Relaxed structures from a DFT study of CH2CHC adsorbed on Si-terminated HfSi(210) (axes b < c < a)

They can include metastable forms and reference structures, such as a clean host or a free molecule. Learned potentials proposed many of the starting structures, and made any amorphous part.

A slab (C3H3Hf24Si24), relaxed in rev-vdW-DF2 with the first 20 atoms held:
54
Lattice="11.48 0 0 -4.7718 9.3161 0 0 0 22.5" pbc="T T F"
Si 0.788 1.233 6
Si 4.815 4.577 6
Si -1.598 5.891 6
Si 2.429 9.235 6
Hf 9.566 1.217 6.156
Hf 3.223 2.393 6.156
Hf 7.18 5.875 6.156
Hf 0.837 7.051 6.156
Hf 6.514 2.595 6.669
Hf 0.172 3.771 6.669
Hf 4.129 7.253 6.669
Hf -2.214 8.428 6.669
Si 4.923 0.411 6.825
Si 8.95 3.754 6.825
Si 2.537 5.069 6.825
Si 6.564 8.412 6.825
Si 2.329 3.303 8.543
Si 7.395 4.618 8.543
Si -0.057 7.961 8.543
Si 5.009 9.276 8.543
Hf 4.687 4.615 8.746
Hf 0.745 1.107 8.752
Hf -1.649 5.769 8.768
Hf 2.305 9.29 8.75
Hf 4.035 1.344 9.243
Hf 1.645 5.996 9.232
Hf 6.803 7.131 9.247
Hf 9.17 2.482 9.262
Si 4.068 7.189 9.338
Si 6.448 2.536 9.387
Si 0.071 3.757 9.358
Si -2.306 8.419 9.352
Hf 2.264 3.354 11.177
Hf 7.357 4.565 11.169
Hf -0.154 8.002 11.179
Si 2.547 7.952 11.247
Si -0.101 2.103 11.299
Si 4.945 3.345 11.346
Hf 4.984 9.211 11.271
Si -2.531 6.748 11.367
Hf 1.608 0.105 11.628
Hf -0.763 4.788 11.634
Hf 4.37 5.919 11.608
Hf 6.733 1.252 11.766
Si 3.978 1.215 12.064
Si 9.084 2.676 12.098
Si 1.631 5.862 12.055
Si 6.664 7.214 12.073
C 8.757 0.996 12.9
C 7.8 0.724 13.916
H 6.807 2.64 14.089
C 6.731 1.556 14.247
H 2.985 9.007 14.292
H 5.954 1.223 14.934

A slab (C3H3Hf24Si24), relaxed in rev-vdW-DF2 with the first 20 atoms held:
54
Lattice="11.48 0 0 -4.7718 9.3161 0 0 0 22.5" pbc="T T F"
Si 0.788 1.233 6
Si 4.815 4.577 6
Si -1.598 5.891 6
Si 2.429 9.235 6
Hf 9.566 1.217 6.156
Hf 3.223 2.393 6.156
Hf 7.18 5.875 6.156
Hf 0.837 7.051 6.156
Hf 6.514 2.595 6.669
Hf 0.172 3.771 6.669
Hf 4.129 7.253 6.669
Hf -2.214 8.428 6.669
Si 4.923 0.411 6.825
Si 8.95 3.754 6.825
Si 2.537 5.069 6.825
Si 6.564 8.412 6.825
Si 2.329 3.303 8.543
Si 7.395 4.618 8.543
Si -0.057 7.961 8.543
Si 5.009 9.276 8.543
Hf 2.297 9.284 8.739
Hf 0.736 1.112 8.755
Hf 4.691 4.602 8.754
Hf -1.634 5.77 8.756
Hf 4.026 1.349 9.226
Hf 9.17 2.479 9.245
Hf 1.637 5.982 9.249
Hf 6.805 7.154 9.249
Si 4.079 7.166 9.331
Si -2.3 8.43 9.342
Si 6.456 2.517 9.388
Si 0.068 3.758 9.371
Hf 2.245 3.329 11.157
Hf 7.39 4.529 11.192
Si 2.661 7.932 11.16
Hf 5.024 9.19 11.181
Si -2.557 6.757 11.262
Hf -0.098 8.022 11.3
Si -0.142 2.081 11.365
Si 4.982 3.321 11.36
Hf 1.595 0.091 11.618
Hf 4.431 5.901 11.616
Hf 6.715 1.162 11.679
Hf -0.758 4.779 11.735
Si 3.917 1.27 11.991
Si 9.018 2.523 12.06
Si 1.778 5.822 12.105
Si 6.682 7.213 12.07
C 0.16 6.359 12.947
C 0.022 7.558 13.689
H 2.04 8.339 13.701
C 0.978 8.62 13.682
H -0.93 7.744 14.204
H 5.497 0.182 14.288

A slab (C3H3Hf24Si24), relaxed in rev-vdW-DF2 with the first 20 atoms held:
54
Lattice="11.48 0 0 -4.7718 9.3161 0 0 0 22.5" pbc="T T F"
Si 0.788 1.233 6
Si 4.815 4.577 6
Si -1.598 5.891 6
Si 2.429 9.235 6
Hf 9.566 1.217 6.156
Hf 3.223 2.393 6.156
Hf 7.18 5.875 6.156
Hf 0.837 7.051 6.156
Hf 6.514 2.595 6.669
Hf 0.172 3.771 6.669
Hf 4.129 7.253 6.669
Hf -2.214 8.428 6.669
Si 4.923 0.411 6.825
Si 8.95 3.754 6.825
Si 2.537 5.069 6.825
Si 6.564 8.412 6.825
Si 2.329 3.303 8.543
Si 7.395 4.618 8.543
Si -0.057 7.961 8.543
Si 5.009 9.276 8.543
Hf 2.298 9.272 8.743
Hf 0.738 1.095 8.767
Hf 4.69 4.613 8.761
Hf -1.646 5.761 8.766
Hf 9.185 2.491 9.223
Hf 1.646 5.996 9.245
Hf 4.032 1.344 9.253
Si 6.463 2.523 9.348
Si 0.084 3.763 9.347
Hf 6.802 7.152 9.258
Si 4.071 7.18 9.35
Si -2.293 8.421 9.372
Hf 2.275 3.354 11.181
Hf 7.422 4.494 11.192
Hf -0.112 7.991 11.183
Hf 5.029 9.156 11.241
Si -0.134 2.126 11.253
Si -2.478 6.725 11.315
Si 2.58 7.977 11.333
Si 4.99 3.322 11.353
Hf 6.771 1.247 11.619
Hf -0.779 4.742 11.635
Hf 4.34 5.877 11.608
Hf 1.635 0.099 11.758
Si 4.052 1.202 12.066
Si 9.082 2.534 12.058
Si 1.611 5.851 12.07
Si 6.712 7.054 12.074
C 6.404 8.738 12.891
C 0.455 0.037 13.926
H -2.665 7.967 14.104
H 0.077 0.998 14.306
C -3.023 8.986 14.281
H 2.333 0.279 14.971

A slab (C3H3Hf24Si24), relaxed in rev-vdW-DF2 with the first 20 atoms held:
54
Lattice="11.48 0 0 -4.7718 9.3161 0 0 0 22.5" pbc="T T F"
Si 0.788 1.233 6
Si 4.815 4.577 6
Si -1.598 5.891 6
Si 2.429 9.235 6
Hf 9.566 1.217 6.156
Hf 3.223 2.393 6.156
Hf 7.18 5.875 6.156
Hf 0.837 7.051 6.156
Hf 6.514 2.595 6.669
Hf 0.172 3.771 6.669
Hf 4.129 7.253 6.669
Hf -2.214 8.428 6.669
Si 4.923 0.411 6.825
Si 8.95 3.754 6.825
Si 2.537 5.069 6.825
Si 6.564 8.412 6.825
Si 2.329 3.303 8.543
Si 7.395 4.618 8.543
Si -0.057 7.961 8.543
Si 5.009 9.276 8.543
Hf 2.303 9.286 8.728
Hf 0.73 1.092 8.757
Hf 4.687 4.615 8.757
Hf -1.646 5.757 8.765
Hf 4.033 1.35 9.239
Hf 9.181 2.485 9.23
Hf 1.636 5.986 9.229
Hf 6.807 7.149 9.237
Si 6.452 2.531 9.345
Si 0.076 3.754 9.342
Si 4.067 7.173 9.363
Si -2.295 8.427 9.354
Hf 2.25 3.362 11.18
Hf 7.419 4.471 11.19
Hf -0.142 8.014 11.179
Si 2.498 7.986 11.222
Si -0.157 2.098 11.252
Si -2.447 6.708 11.307
Hf 4.989 9.071 11.34
Si 4.963 3.352 11.366
Hf 6.734 1.25 11.605
Hf -0.778 4.713 11.639
Hf 1.598 0.082 11.71
Hf 4.346 5.957 11.672
Si 6.798 7.023 11.992
Si 4.019 1.219 12.068
Si 9.056 2.502 12.054
Si 1.599 5.879 12.061
C 6.736 8.667 13
C 4.466 7.803 13.49
H 4.816 6.746 13.712
C 5.522 8.769 13.7
H 3.509 7.995 13.988
H 10.1 0.313 14.353

A slab (C3H3Hf24Si24), relaxed in rev-vdW-DF2 with the first 20 atoms held:
54
Lattice="11.48 0 0 -4.7718 9.3161 0 0 0 22.5" pbc="T T F"
Si 0.788 1.233 6
Si 4.815 4.577 6
Si -1.598 5.891 6
Si 2.429 9.235 6
Hf 9.566 1.217 6.156
Hf 3.223 2.393 6.156
Hf 7.18 5.875 6.156
Hf 0.837 7.051 6.156
Hf 6.514 2.595 6.669
Hf 0.172 3.771 6.669
Hf 4.129 7.253 6.669
Hf -2.214 8.428 6.669
Si 4.923 0.411 6.825
Si 8.95 3.754 6.825
Si 2.537 5.069 6.825
Si 6.564 8.412 6.825
Si 2.329 3.303 8.543
Si 7.395 4.618 8.543
Si -0.057 7.961 8.543
Si 5.009 9.276 8.543
Hf 4.682 4.61 8.737
Hf 2.302 9.281 8.74
Hf 0.729 1.099 8.765
Hf -1.648 5.765 8.76
Hf 4.023 1.335 9.245
Hf 9.166 2.497 9.234
Hf 1.651 5.994 9.237
Hf 6.798 7.133 9.225
Si 6.442 2.521 9.343
Si 0.071 3.765 9.333
Si 4.077 7.187 9.383
Si -2.309 8.417 9.374
Si -0.154 2.152 11.235
Hf 2.245 3.348 11.177
Hf 7.409 4.496 11.164
Hf -0.121 8.017 11.19
Si 4.957 3.312 11.347
Si 2.549 7.989 11.274
Hf 5.068 9.15 11.344
Si -2.433 6.732 11.373
Hf 6.746 1.248 11.609
Hf -0.77 4.735 11.625
Hf 1.543 0.096 11.666
Hf 4.373 5.923 11.705
Si 6.778 7.049 11.921
Si 3.982 1.194 12.074
Si 9.054 2.551 12.054
Si 1.611 5.873 12.058
C 5.209 7.444 12.998
C 11.214 0.233 13.465
C 5.323 8.655 13.701
H -4.047 9.035 13.681
H -0.309 1.199 13.98
H 4.533 8.976 14.392
